Relaxed crystal structures

Ti3Se (I-4), relaxed in PBEsol:
{"group": "I-4", "cell": {"a": 10.066, "c": 4.979}, "sites": [["Ti", "8g", 0.0828, 0.1032, 0.2164], ["Ti", "8g", 0.3595, 0.0203, 0.9806], ["Ti", "8g", 0.1842, 0.2173, 0.7577], ["Se", "8g", 0.289, 0.0345, 0.4781]]}
